Relaxed structures: P21/c BaO2H2(10-1) on P-3m1 CaCd2Sb2(0001)

1 cell of BaO2H2(10-1) on 4 of CaCd2Sb2(0001), with [010] along [1-100]; the film is strained by +3.7% and +0.5% in the plane and −1.4% along its normal. The learned potential PET-MAD placed the film on the substrate, for up to three pairs of terminations. DFT then relaxed up to 6 Å on each side of the interface, with the rest of the substrate held and the rest of the film rigid, and the same atoms of each slab alone.

The interface (24 Ba, 12 Ca, 24 Cd, 48 H, 48 O and 24 Sb atoms), relaxed in r2SCAN+rVV10:
180
Lattice="0 8.0813 0 -9.3315 0 0 0 0 56" pbc="T T F"
Cd -7.001 1.348 7.013
Cd -2.335 1.348 7.013
Cd -4.668 5.389 7.013
Cd -0.002 5.389 7.013
Sb -4.668 2.697 7.556
Sb -0.002 2.697 7.556
Sb -7.001 6.738 7.556
Sb -2.335 6.738 7.556
Ca -4.665 0 9.521
Ca 0.001 0 9.521
Ca -6.998 4.041 9.521
Ca -2.332 4.041 9.521
Sb -6.999 1.347 11.291
Sb -2.333 1.347 11.291
Sb -4.666 5.388 11.291
Sb 0 5.388 11.291
Cd -4.666 2.694 12.305
Cd 0 2.694 12.305
Cd -6.999 6.734 12.305
Cd -2.333 6.734 12.305
Cd -6.999 1.347 14.269
Cd -2.333 1.347 14.269
Cd -4.666 5.388 14.269
Cd 0 5.388 14.269
Sb -4.666 2.694 15.284
Sb 0 2.694 15.284
Sb -6.999 6.734 15.284
Sb -2.333 6.734 15.284
Ca -4.666 0 17.077
Ca 0 0 17.077
Ca -6.999 4.041 17.077
Ca -2.333 4.041 17.077
Sb -6.999 1.347 18.87
Sb -2.333 1.347 18.87
Sb -4.666 5.388 18.87
Sb 0 5.388 18.87
Cd -4.666 2.694 19.884
Cd 0 2.694 19.884
Cd -6.999 6.734 19.884
Cd -2.333 6.734 19.884
Cd -6.999 1.347 21.848
Cd -2.333 1.347 21.848
Cd -4.666 5.388 21.848
Cd 0 5.388 21.848
Sb -4.67 2.698 22.831
Sb -0.007 2.693 22.843
Sb -7.013 6.736 22.855
Sb -2.331 6.73 22.858
Ca -4.686 0.039 24.611
Ca -7.012 4.033 24.621
Ca -2.35 4.021 24.644
Ca -0.024 0.052 24.67
Sb -6.989 1.448 26.502
Sb -2.431 1.389 26.491
Sb -4.697 5.391 26.498
Sb -0.001 5.33 26.635
Cd -7.022 6.812 27.011
Cd -2.357 6.751 27.05
Cd -0.072 2.587 27.373
Cd -4.661 2.766 27.498
H -4.83 7.845 28.355
H -0.441 7.476 28.693
O -4.991 7.914 29.303
H -0.348 1.34 29.605
O -0.187 2.304 29.63
O -0.798 7.521 29.59
O -4.832 3.034 29.721
H -2.308 6.449 30.194
Ba -6.883 1.439 30.266
H -4.091 3.274 30.313
Ba -2.922 0.994 30.445
H -8.517 7.22 30.382
Ba -0.27 4.784 30.504
Ba -5.436 5.632 30.498
O -2.781 6.024 30.927
O -7.735 6.914 30.887
H -0.555 0.012 31.483
H -2.865 4.271 31.537
O -7.205 3.684 31.702
O -2.963 3.344 31.817
O -5.108 0.767 32.19
O -0.882 0.329 32.336
H -7.702 4.191 32.361
H -5.216 7.918 32.457
O -0.286 5 33.063
O -5.269 5.989 33.123
H -7.715 2.338 33.206
H -3.964 0.875 33.498
Ba -2.498 6.531 33.541
Ba -7.92 7.246 33.596
Ba -5.132 3.22 33.66
Ba -1.209 2.459 33.849
H -9.092 4.909 33.888
H -5.353 6.357 34.021
O -7.765 1.984 34.11
O -3.415 1.004 34.305
H -7.883 3.881 34.848
H -5.216 0.114 34.911
O -2.814 4.425 35.105
O -7.926 4.774 35.23
O -0.694 7.328 35.373
O -5.803 7.679 35.493
H -3.402 3.919 35.695
H -0.745 0.14 35.751
O -5.189 3.083 36.31
O -0.865 2.083 36.471
H -3.342 5.788 36.513
H -8.826 7.202 36.725
Ba -7.398 1.599 36.75
Ba -3.476 0.8 36.928
Ba -0.731 4.886 36.96
Ba -6.137 5.619 37.135
H -4.692 3.181 37.16
H -0.963 1.788 37.393
O -3.351 6.106 37.434
O -8.344 7.159 37.581
H -0.839 8.051 38.146
H -3.37 4.157 38.175
O -7.786 3.675 38.366
O -3.624 3.285 38.526
O -5.586 0.742 38.655
O -1.423 0.352 38.817
H -8.375 4.062 39.031
H -5.844 7.952 39.003
O -0.863 4.954 39.599
O -5.86 6.001 39.749
H -8.237 2.232 39.784
H -4.513 0.848 40.024
Ba -3.074 6.493 40.042
Ba -8.483 7.224 40.216
Ba -5.733 3.232 40.259
Ba -1.807 2.432 40.429
H -0.378 4.904 40.451
O -8.346 1.945 40.708
H -5.875 6.333 40.666
O -4.015 0.943 40.874
H -8.468 3.881 41.426
H -5.801 0.114 41.488
O -3.399 4.425 41.683
O -8.512 4.774 41.807
O -1.279 7.328 41.95
O -6.388 7.679 42.071
H -1.33 0.14 42.328
H -3.987 3.919 42.272
O -5.775 3.083 42.887
O -1.452 2.071 43.079
H -3.83 5.786 43.159
Ba -7.997 1.601 43.326
H -0.116 7.183 43.254
Ba -4.083 0.797 43.526
Ba -1.293 4.838 43.615
Ba -6.681 5.582 43.636
H -5.287 3.149 43.739
H -1.512 1.738 43.988
O -3.915 6.13 44.062
O -8.915 7.106 44.077
H -4.023 4.165 44.79
H -1.567 7.928 44.795
O -8.326 3.656 44.962
O -4.157 3.258 45.109
O -6.271 0.74 45.249
O -2.052 0.343 45.47
H -6.315 7.913 45.598
H -8.545 4.16 45.763
O -6.374 6.117 46.212
O -1.499 5.15 46.312
H -8.939 2.295 46.471
H -4.956 0.8 46.627
Ba -8.914 7.352 46.603
Ba -3.779 6.465 46.706
H -0.703 4.915 46.829
Ba -6.311 2.983 46.906
Ba -2.397 2.534 47.022
H -6.84 5.715 46.965
O -9.013 1.772 47.284
O -4.402 0.931 47.417
O -8.321 4.936 47.669
O -4.218 4.25 48.147
H -8.613 4.398 48.416
H -4.365 4.256 49.098

The strained slab of P21/c BaO2H2(10-1) alone (24 Ba, 48 H and 48 O atoms), relaxed in r2SCAN+rVV10:
120
Lattice="0 8.0813 0 -9.3315 0 0 0 0 34.56" pbc="T T F"
H -4.916 7.867 6.782
H -0.641 7.699 7.422
O -5.022 7.951 7.734
O -0.946 7.229 8.204
O -4.834 3.191 8.467
O -0.229 2.325 8.59
Ba -6.83 1.575 8.86
H -2.418 6.453 8.903
Ba -2.927 1.115 8.966
H -8.561 7.282 9.039
H -4.238 3.337 9.223
Ba -5.472 5.744 9.206
Ba -0.346 4.82 9.278
H -0.29 1.786 9.395
O -7.764 7.053 9.557
O -2.877 6.074 9.675
H -0.703 8.019 10.12
H -2.918 4.289 10.272
O -7.202 3.762 10.425
O -2.938 3.375 10.61
O -5.069 0.829 10.754
O -0.934 0.438 10.919
H -7.703 4.257 11.09
H -5.21 8.012 11.099
O -0.32 5.094 11.8
O -5.319 6.07 11.828
H -7.727 2.394 11.891
H -3.949 0.959 12.142
Ba -2.551 6.61 12.234
Ba -5.147 3.292 12.344
Ba -7.951 7.332 12.257
Ba -1.243 2.513 12.541
H -9.118 5.001 12.622
H -5.402 6.439 12.726
O -7.787 2.029 12.79
O -3.475 1.069 12.996
H -7.908 3.953 13.542
H -5.241 0.186 13.604
O -2.839 4.497 13.798
O -7.952 4.846 13.923
O -0.719 7.4 14.066
O -5.828 7.751 14.187
H -0.77 0.212 14.444
H -3.427 3.991 14.388
O -5.215 3.155 15.003
O -0.891 2.155 15.164
H -3.368 5.86 15.206
Ba -7.424 1.671 15.444
H -8.851 7.274 15.419
Ba -3.502 0.873 15.621
Ba -0.757 4.958 15.653
Ba -6.162 5.691 15.828
H -4.718 3.253 15.854
H -0.988 1.86 16.086
O -3.377 6.178 16.128
O -8.369 7.231 16.274
H -0.864 0.042 16.84
H -3.396 4.229 16.868
O -7.812 3.747 17.059
O -3.65 3.357 17.219
O -5.612 0.814 17.348
O -1.448 0.424 17.511
H -8.401 4.134 17.724
H -5.87 8.024 17.696
O -0.889 5.026 18.292
O -5.885 6.073 18.442
H -8.262 2.304 18.477
H -4.538 0.92 18.717
Ba -3.099 6.565 18.736
Ba -8.508 7.296 18.91
Ba -5.759 3.304 18.952
Ba -1.832 2.504 19.123
H -0.404 4.976 19.145
O -8.372 2.017 19.401
H -5.9 6.405 19.359
O -4.041 1.015 19.567
H -8.494 3.953 20.119
H -5.827 0.186 20.182
O -3.425 4.497 20.376
O -8.537 4.846 20.501
O -1.305 7.4 20.643
O -6.414 7.751 20.764
H -1.356 0.212 21.021
H -4.013 3.991 20.965
O -5.8 3.155 21.581
O -1.477 2.143 21.772
H -3.856 5.858 21.852
H -0.141 7.255 21.947
Ba -8.022 1.673 22.02
Ba -4.108 0.869 22.22
Ba -1.318 4.91 22.308
Ba -6.707 5.654 22.329
H -5.312 3.221 22.432
H -1.538 1.81 22.681
O -3.941 6.202 22.756
O -8.94 7.178 22.77
H -4.049 4.237 23.483
H -1.593 8 23.489
O -8.352 3.728 23.655
O -4.182 3.33 23.803
O -6.297 0.812 23.942
O -2.077 0.415 24.163
H -6.34 7.985 24.291
H -8.57 4.232 24.456
O -6.399 6.189 24.905
O -1.525 5.222 25.005
H -8.964 2.367 25.164
H -4.982 0.872 25.321
Ba -8.939 7.424 25.297
Ba -3.804 6.537 25.399
H -0.728 4.987 25.522
Ba -6.337 3.055 25.599
Ba -2.422 2.606 25.715
H -6.865 5.787 25.658
O -9.039 1.844 25.978
O -4.428 1.003 26.11
O -8.347 5.008 26.362
O -4.244 4.322 26.84
H -8.638 4.47 27.109
H -4.391 4.328 27.791
